Relaxed structures: amorphous Bi53W38Ti9 oxide

A learned potential made each cell by melting and quenching, and DFT then relaxed it at 0 K.

A cell of the glass, with its volume free (Bi16O66Ti3W12), relaxed in r2SCAN+rVV10:
97
Lattice="11.4597 0 0 0 11.4597 0 0 0 11.4597" pbc="T T T"
O 1.761 6.386 0.079
Ti 11.065 2.917 0.222
O 1.417 2 0.436
Bi 11.195 7.206 0.499
O 9.706 9.946 0.498
O 5.18 4.232 0.554
O 7.191 8.448 0.743
O 4.353 1.732 0.842
O 7.169 2.229 0.761
O 7.413 11.247 1.033
O 10.023 1.678 1.104
O 2.544 11.109 1.149
Bi 2.428 4.668 1.186
O 0.211 4.212 1.339
Bi 6.17 6.286 1.375
Bi 11.323 10.909 1.54
O 8.698 6.043 1.577
O 4.036 8.656 1.644
O 0.752 8.802 1.598
W 5.831 3.021 1.714
W 7.962 9.643 1.881
Ti 8.406 1.167 2.094
W 3.541 10.192 2.34
O 4.191 5.806 2.421
O 6.796 4.321 2.534
O 9.327 8.463 2.572
O 4.933 11.227 2.693
O 9.109 11.11 2.773
O 6.961 1.678 3.234
O 4.628 2.825 3.228
O 1.961 5.241 3.2
O 10.965 6.644 3.249
W 8.943 6.721 3.184
O 6.927 9.557 3.259
O 7.16 6.88 3.56
O 9.698 1.984 3.714
Bi 11.37 4.501 3.667
O 2.491 10.037 3.783
Bi 1.104 8.188 3.853
W 3.772 5.518 4.219
O 9.232 5.217 4.27
Bi 5.219 1.17 4.47
O 10.948 9.504 4.452
O 0.769 2.295 4.698
O 5.447 5.326 4.887
O 3.366 7.076 4.864
Bi 7.457 4.006 5.015
O 8.876 7.88 5.239
W 10.483 1.801 5.305
O 3.034 4.238 5.31
W 9.569 9.551 5.723
O 10.254 0.115 5.783
O 0.48 4.768 5.793
Bi 6.685 7.287 5.871
O 8.005 10.389 6.019
O 6.178 2.412 6.136
Ti 1.835 3.095 6.131
O 9.257 2.802 6.169
O 1.083 7.79 6.157
O 3.607 9.28 6.347
O 3.23 1.939 6.466
O 7.571 5.52 6.503
Bi 10.928 6.187 7.007
O 0.189 2.111 7.053
W 2.512 8.299 7.238
O 10.205 9.14 7.295
Bi 7.753 0.982 7.626
Bi 4.739 2.746 7.773
O 1.881 3.783 7.908
O 3.52 6.996 7.997
O 6.686 7.835 8.064
O 10.386 4.324 8.283
O 5.703 0.944 8.364
O 0.903 6.51 8.486
O 1.913 9.441 8.495
W 0.507 2.597 8.833
O 7.739 2.913 8.859
O 1.615 1.344 9.32
W 8.957 4.141 9.411
Bi 2.416 5.449 9.352
O 8.186 5.679 9.376
O 8.028 11.369 9.47
O 10.468 2.062 9.724
W 6.891 8.036 9.814
Bi 10.124 10.044 9.833
O 8.659 8.32 9.97
O 3.599 2.76 10.052
O 5.917 9.531 10.085
O 0.8 3.887 10.191
O 0.1 8.4 10.284
O 3.561 11.378 10.282
Bi 6.209 0.181 10.547
O 5.984 6.68 10.596
Bi 2.064 9.452 10.675
O 0.546 10.931 10.921
W 3.01 1.434 11.094
O 9.557 4.033 11.117

A cell of the glass, with its volume free (Bi18O69Ti3W12), relaxed in r2SCAN+rVV10:
102
Lattice="11.7166 0 0 0 11.7166 0 0 0 11.7166" pbc="T T T"
O 2.613 9.558 0.201
Bi 8.54 1.455 0.259
O 10.846 10.179 0.326
O 3.036 7.076 0.612
O 3.799 4.446 0.662
O 10.588 6.837 1.03
W 7.371 6.993 1.126
O 10.581 1.14 1.152
O 6.173 5.271 1.164
O 8.372 8.537 1.206
O 1.245 11.675 1.273
Bi 2.452 1.775 1.529
Ti 4.375 6.115 1.5
O 5.726 7.677 1.507
O 5.775 2.708 1.587
O 7.86 11.534 1.733
W 2.504 10.14 1.9
O 8.546 2.66 2.053
O 3.572 11.653 2.167
O 10.526 4.297 2.341
O 8.359 6.068 2.343
Bi 6.007 10.612 2.314
W 10.539 6.06 2.688
Bi 9.416 9.949 2.695
O 3.728 9.126 2.763
O 1.091 9.49 2.788
O 0.965 2.421 2.863
Bi 7.096 3.908 2.943
Bi 10.541 2.208 3.08
O 3.757 5.957 3.077
O 0.568 6.127 3.171
O 10.099 7.89 3.413
O 7.414 9.643 3.606
O 3.626 2.214 3.836
Bi 2.169 7.671 3.997
O 6.333 2.284 4.207
Bi 1.821 4.156 4.186
O 5.465 11.486 4.366
O 9.867 5.707 4.528
W 4.885 1.522 4.868
O 11.483 3.65 4.907
O 6.256 5.376 5.123
O 9.599 9.947 5.072
O 8.606 3.078 5.187
O 2.167 6.044 5.473
O 0.416 8.413 5.459
Bi 10.037 7.808 5.557
O 2.708 9.06 5.742
Bi 7.637 10.311 5.736
O 3.462 0.319 5.859
O 7.456 7.98 5.87
Ti 10.304 4.44 5.976
O 2.062 3.463 6.296
O 4.508 2.456 6.43
W 7.051 6.268 6.399
O 0.828 0.979 6.481
O 6.75 1.132 6.598
Bi 4.35 10.27 6.572
W 8.362 2.205 6.729
O 9.236 0.535 6.803
Ti 2.429 1.721 6.782
O 8.616 5.504 6.813
O 11.35 5.559 6.888
W 1.215 9.176 6.992
O 9.959 2.961 7.369
Bi 1.681 5.431 7.416
O 11.48 10.143 7.492
O 2.515 10.32 7.836
O 6.143 6.166 7.92
Bi 11.119 0.591 7.991
O 7.385 3.19 7.971
O 1.239 7.757 8.014
O 6.952 9.679 8.028
Bi 5.539 1.796 8.418
O 4.908 11.394 8.432
O 2.687 1.74 8.565
O 0.36 3.714 9.05
O 7.221 0.623 9.451
Bi 7.411 4.871 9.617
W 6.892 10.549 9.604
O 3.4 8.634 9.675
O 2.336 6.037 9.914
O 10.459 6.129 9.893
Bi 3.305 10.826 9.964
O 0.906 11.088 10.125
Bi 2.254 3.212 10.172
O 5.361 4.749 10.24
O 10.353 0.705 10.391
W 11.05 4.509 10.369
O 8.336 9.971 10.422
W 2.341 7.591 10.726
O 9.633 3.535 10.794
O 0.632 8.082 10.828
O 5.529 10.247 10.761
O 4.373 2.14 10.939
O 7.065 3.194 11.06
O 7.795 6.653 11.132
Bi 10.148 8.183 11.082
O 1.21 1.778 11.283
W 11.627 0.022 11.491
W 5.3 3.5 11.715
O 0.495 4.572 11.678

A cell of the glass, with its volume free (Bi16O66Ti3W12), relaxed in r2SCAN+rVV10:
97
Lattice="11.6285 0 0 0 11.6285 0 0 0 11.6285" pbc="T T T"
Bi 10.342 2.289 0.135
O 9.161 7.126 0.294
O 1.104 8.607 0.309
O 2.397 6.362 0.548
O 11.453 11.468 0.487
W 3.044 4.687 0.558
O 9.092 4.32 0.786
O 6.949 10.957 0.908
W 1.556 11.279 0.926
O 2.133 1.307 1.161
Bi 7.067 3.706 1.255
O 11.447 6.022 1.406
O 4.149 8.542 1.385
Bi 9.09 10.694 1.428
O 9.028 1.283 1.678
O 11.424 3.007 1.69
O 6.69 5.82 1.713
W 7.994 7.095 1.695
W 0.569 7.61 1.743
O 4.336 11.339 1.946
O 3.064 3.95 2.2
O 7.734 8.759 2.29
W 6.049 11.359 2.428
O 10.915 8.603 2.498
O 1.716 10.416 2.475
O 6.162 1.502 2.728
Bi 10.318 4.459 2.801
Bi 3.455 1.862 2.985
O 9.005 6.462 2.976
O 8.244 3.372 3.06
O 1.768 7.554 3.068
Bi 3.713 9.02 3.338
O 8.095 11.377 3.419
Ti 8.59 1.639 3.602
O 5.796 10.121 3.768
O 1.499 2.06 3.867
O 4.64 7.096 4.322
O 10.207 1.847 4.404
O 3.416 0.145 4.717
O 11.217 6.619 4.839
O 4.517 2.754 4.921
Bi 11.541 8.689 4.92
Bi 7.918 9.499 5.048
O 7.221 1.858 5.111
Ti 0.35 2.158 5.127
O 0.218 4.082 5.098
O 9.208 4.648 5.445
O 7.138 7.397 5.59
O 0.605 0.208 5.695
O 2.269 9.432 5.737
Bi 2.388 4.579 5.872
O 6.151 4.577 5.919
W 2.278 11.216 5.946
W 5.975 2.807 5.978
W 5.38 7.34 5.955
W 10.65 5.337 6.143
O 9.837 9.174 6.09
O 5.065 9.033 6.242
O 1.715 2.613 6.606
O 3.439 6.87 6.678
O 7.434 10.399 6.866
O 1.058 5.895 6.956
O 9.794 6.658 7.157
O 0.51 8.477 7.264
O 5.017 1.945 7.406
O 2.872 0.032 7.558
O 7.363 2.864 7.619
O 10.771 4.215 7.627
Bi 7.684 5.186 7.736
O 5.758 6.549 7.688
W 2.182 7.782 7.68
Bi 5.637 10.892 7.756
O 3.369 4.304 7.944
Bi 10.123 8.377 8.311
O 3.135 9.077 8.358
Bi 3.068 2.207 8.512
O 7.94 7.925 8.934
O 6.888 0.578 8.98
O 6.07 4.293 9.051
Bi 0.591 4.955 9.109
Bi 4.519 5.629 9.21
O 2.054 6.911 9.243
W 6.51 2.316 9.307
O 5.81 9.703 9.613
O 10.884 6.625 9.673
O 8.381 5.302 9.814
O 4.835 2.169 9.998
W 7.279 8.889 10.289
O 10.87 4.144 10.599
O 7.574 2.596 10.698
Ti 9.725 5.584 10.842
O 8.653 9.914 10.792
O 2.253 3.769 10.884
Bi 3.207 8.513 11.18
O 2.596 10.629 11.209
O 6.653 7.817 11.539
O 4.718 4.801 11.622

A cell of the glass, with its volume free (Bi18O69Ti3W12), relaxed in r2SCAN+rVV10:
102
Lattice="11.8094 0 0 0 11.8094 0 0 0 11.8094" pbc="T T T"
O 11.11 3.45 0.183
O 3.915 4.652 0.248
O 11.633 9.101 0.191
O 8.667 1.559 0.255
Bi 10.538 5.829 0.34
W 4.725 6.263 0.33
O 5.642 0.524 0.384
O 1.022 6.604 0.367
O 3.573 9.773 0.511
Ti 6.944 4.347 0.551
O 8.716 4.335 0.594
O 11.36 0.127 0.728
O 9.246 10.112 0.998
O 9.027 7.227 1.397
O 6.631 9.007 1.383
O 3.814 1.746 1.502
Ti 3.289 3.418 1.585
O 1.572 3.699 1.661
O 3.951 7.233 1.658
O 6.289 2.971 1.828
W 8.344 8.813 1.835
O 5.967 5.484 1.895
W 5.699 1.137 2.173
O 11.243 5.38 2.317
O 7.317 0.415 2.352
Bi 1.48 6.186 2.506
Bi 4.288 9.386 2.474
O 4.758 11.538 2.937
Bi 11.62 3.349 2.964
O 2.214 10.115 3.046
O 3.801 4.115 3.218
O 0.383 7.93 3.317
O 8.483 9.15 3.597
Bi 5.881 4.292 3.709
O 5.429 1.947 3.995
O 11.31 10.224 4.125
Bi 8.928 11.525 4.08
O 0.993 4.675 4.184
W 1.04 9.365 4.197
O 1.767 2.008 4.287
O 2.818 7.961 4.333
O 10.095 3.955 4.636
O 5.385 8.357 4.924
O 11.108 1.009 4.989
O 8.335 1.67 4.988
O 6.854 11.197 4.971
O 4.65 5.699 5.21
Bi 4.888 0.297 5.297
Bi 2.58 3.921 5.296
W 4.037 7.365 5.528
O 1.637 11.223 5.486
W 0.925 1.09 5.653
W 9.079 3.083 5.798
O 0.938 8.742 6.017
O 9.222 10.526 6.008
Bi 10.416 8.571 6.099
O 7.735 4.124 6.26
O 2.236 6.123 6.318
Bi 7.088 9.549 6.292
O 0.872 2.968 6.448
O 3.124 1.539 6.586
O 11.237 6.575 7.077
O 5.67 1.299 7.187
O 3.893 7.942 7.217
O 9.902 2.555 7.314
O 5.291 10.414 7.423
O 8.724 7.91 7.487
O 0.506 0.714 7.554
W 1.086 6.524 7.677
O 10.977 9.756 7.84
O 4.62 3.769 7.992
Bi 1.325 10.253 7.967
W 3.889 2.176 8.131
O 7.67 10.745 8.062
Bi 9.672 11.552 8.111
Ti 6.177 0.049 8.534
Bi 0.226 2.77 8.484
O 1.123 5.107 8.702
O 7.335 5.732 8.831
O 1.382 7.957 8.783
Bi 7.128 3.525 8.877
O 2.372 2.406 9.071
W 8.336 7.205 9.113
Bi 4.917 8.905 9.081
O 4.676 1.147 9.429
O 7.483 0.989 9.512
O 3.157 10.011 9.545
O 9.141 3.681 9.816
O 7.384 8.427 9.947
O 9.829 6.9 9.987
O 10.669 1.451 10.092
O 5.637 10.775 10.123
O 0.641 10.872 10.118
O 9.605 10.758 10.256
O 3.93 7.179 10.775
O 6.424 3.534 10.86
W 9.779 2.613 11.133
Bi 3.744 11.592 11.122
Bi 1.869 8.332 11.201
W 11.126 10.699 11.348
Bi 7.57 11.51 11.356
O 6.396 6.138 11.464

A cell of the glass, with its volume free (Bi16O66Ti3W12), relaxed in r2SCAN+rVV10:
97
Lattice="11.7715 0 0 0 11.7715 0 0 0 11.7715" pbc="T T T"
Bi 8.023 6.882 0.022
O 3.557 5.732 0.205
W 11.272 0.812 0.268
O 11.204 4.476 0.353
O 8.219 9.429 0.485
W 9.671 3.666 0.669
O 4.978 8.842 0.748
O 0.754 11.442 0.949
O 11.275 2.147 1.697
O 2.475 9.47 1.71
O 9.71 11.758 1.719
O 0.615 6.787 1.76
W 8.329 10.599 1.836
Bi 10.776 8.158 1.946
O 6.782 11.423 2.065
O 9.289 6.594 2.194
O 9.294 3.678 2.438
W 4.313 8.691 2.406
O 3.567 7.092 2.648
Bi 2.096 11.277 3.036
O 3.829 1.921 3.076
Bi 1.778 5.915 3.267
O 5.861 8.517 3.304
Ti 10.962 2.83 3.436
O 8.641 9.764 3.375
O 4.047 10.265 3.456
O 11.379 4.58 3.854
O 0.59 10.101 4.044
O 0.521 1.607 4.152
Bi 9.596 5.845 4.157
O 10.896 7.544 4.164
O 9.715 2.06 4.441
Bi 10.363 11.521 4.396
O 1.71 7.465 4.664
Bi 6.138 10.33 4.686
W 4.097 1.935 4.781
O 5.167 3.45 5.084
O 6.096 6.254 5.097
O 2.719 0.56 5.186
O 5.393 0.736 5.16
Ti 0.418 8.559 5.217
O 8.506 11.588 5.613
Bi 7.818 1.941 5.725
O 2.647 2.908 5.692
O 10.267 9.715 5.759
W 1.163 1.536 6.003
O 4.614 9.465 6.017
W 5.651 5.018 6.197
O 11.33 0.448 6.267
O 7.301 4.048 6.441
O 7.232 9.51 6.499
O 3.861 5.298 6.562
O 1.769 9.463 6.564
O 0.346 2.973 6.68
O 11.516 7.867 6.777
W 8.93 10.024 6.945
O 0.967 5.557 6.992
O 9.775 5.839 6.973
O 9.146 2.473 7.344
W 3.385 9.492 7.307
O 1.624 0.905 7.647
O 6.757 1.008 7.612
Bi 2.471 4.142 7.686
W 11.342 6.339 7.784
O 4.545 2.817 7.913
O 6.223 5.654 7.874
O 9.158 8.664 8.066
Bi 10.609 1.322 8.195
O 9.409 11.29 8.201
O 3.738 8.101 8.348
O 3.636 10.978 8.275
Bi 8.277 4.74 8.403
Bi 6.532 7.919 8.59
W 5.847 1.964 8.791
O 0.086 7.574 9.192
O 11.046 5.22 9.279
O 2.791 5.639 9.357
O 6.926 3.167 9.514
Bi 2.506 0.451 9.703
O 8.041 6.736 9.652
O 6.233 9.683 9.745
Bi 10.962 9.522 9.898
O 1.192 10.537 9.944
O 5.125 0.937 10.074
O 5.42 6.917 10.279
W 3.66 6.678 10.54
O 0.497 1.627 10.826
O 2.67 8.162 10.95
O 10.35 11.462 10.975
Bi 0.208 6.319 11.063
O 3.39 10.885 11.255
Bi 5.576 10.74 11.359
O 9.597 2.099 11.552
O 10.108 7.305 11.566
O 8.425 4.681 11.657
O 0.241 8.918 11.692
Ti 1.923 9.701 11.695

A cell of the glass, with its volume free (Bi18O70Ti2W13), relaxed in r2SCAN+rVV10:
103
Lattice="11.9394 0 0 0 11.9394 0 0 0 11.9394" pbc="T T T"
O 3.284 9.599 0.215
Bi 1.283 10.542 0.274
O 10.718 11.048 0.313
Bi 1.694 4.921 0.553
W 4.924 10.297 0.608
W 9.086 10.7 0.855
O 7.802 0.306 1.136
O 0.517 8.823 1.3
O 9.15 8.962 1.256
O 6.208 9.302 1.315
O 3.568 4.368 1.579
O 11.076 6.282 1.691
O 4.621 11.443 1.939
O 11.808 1.17 2.14
O 2.446 6.675 2.241
O 5.247 6.858 2.316
O 1.604 11.002 2.424
O 0.822 4.186 2.725
W 3.947 5.761 2.766
Bi 7.359 7.773 2.767
O 9.191 11.242 2.774
W 7.756 0.858 2.902
O 8.899 2.234 2.901
O 6.208 1.757 3.048
W 11.563 5.405 3.175
Bi 1.454 8.867 3.283
O 3.692 9.403 3.264
O 5.32 4.377 3.415
W 0.475 0.306 3.503
Bi 4.198 2.412 3.617
O 6.66 11.16 3.607
O 10.132 4.647 3.886
W 4.916 10.549 3.908
O 7.712 6.083 4.12
O 9.134 8.479 4.089
O 11.804 10.334 4.055
O 1.757 1.268 4.268
O 6.144 8.751 4.319
O 4.265 0.226 4.382
O 0.272 6.551 4.402
O 3.468 5.739 4.543
O 11.117 0.691 4.818
Bi 9.761 10.486 4.785
O 8.252 0.751 4.85
Bi 9.513 2.701 5.039
Bi 6.245 4.987 5.314
Bi 9.279 6.833 5.49
O 4.867 3.004 5.621
O 7.752 3.585 5.708
O 4.805 10.205 5.76
O 2.347 8.092 5.867
Bi 6.489 0.334 6.139
Bi 1.972 6.04 6.138
Ti 6.369 8.831 6.208
O 2.41 3.158 6.435
O 11.569 3.977 6.47
O 7.511 7.468 6.498
O 10.335 8.798 6.573
O 7.305 10.325 6.677
Bi 0.512 1.959 6.8
W 3.956 3.384 7.303
Bi 3.08 9.478 7.281
O 3.84 5.204 7.364
O 4.881 1.508 7.597
O 5.089 8.358 7.554
O 7.577 1.111 7.931
O 9.508 6.051 7.943
O 10.43 2.07 7.953
O 0.652 9.746 7.951
O 2.349 0.557 8.127
O 5.922 3.809 8.055
W 10.889 9.414 8.154
O 0.772 6.123 8.366
Bi 11.125 4.398 8.513
O 10.1 11 8.537
O 0.882 3 8.728
O 2.753 7.883 8.771
O 4.536 11.027 8.816
W 6.735 2.428 8.903
O 3.396 2.84 8.987
O 8.257 8.686 8.98
W 3.855 0.721 9.065
O 6.941 6.191 9.169
W 8.552 6.93 9.221
Bi 4.894 7.095 9.353
O 10.724 8.1 9.355
Bi 9.985 0.935 9.642
Bi 6.758 10.301 9.585
O 8.082 3.041 9.829
W 1.441 7.028 9.871
O 5.587 1.636 10.03
O 0.092 0.826 10.228
Ti 1.466 1.996 10.169
O 5.656 8.726 10.469
O 2.982 0.846 10.686
O 0.975 8.604 10.656
O 2.754 6.143 10.75
O 0.138 6.115 10.942
O 9.116 6.541 10.856
O 8.309 10.583 11.161
O 5.594 11.311 11.268
O 1.293 3.083 11.529
Bi 10.924 7.761 11.918
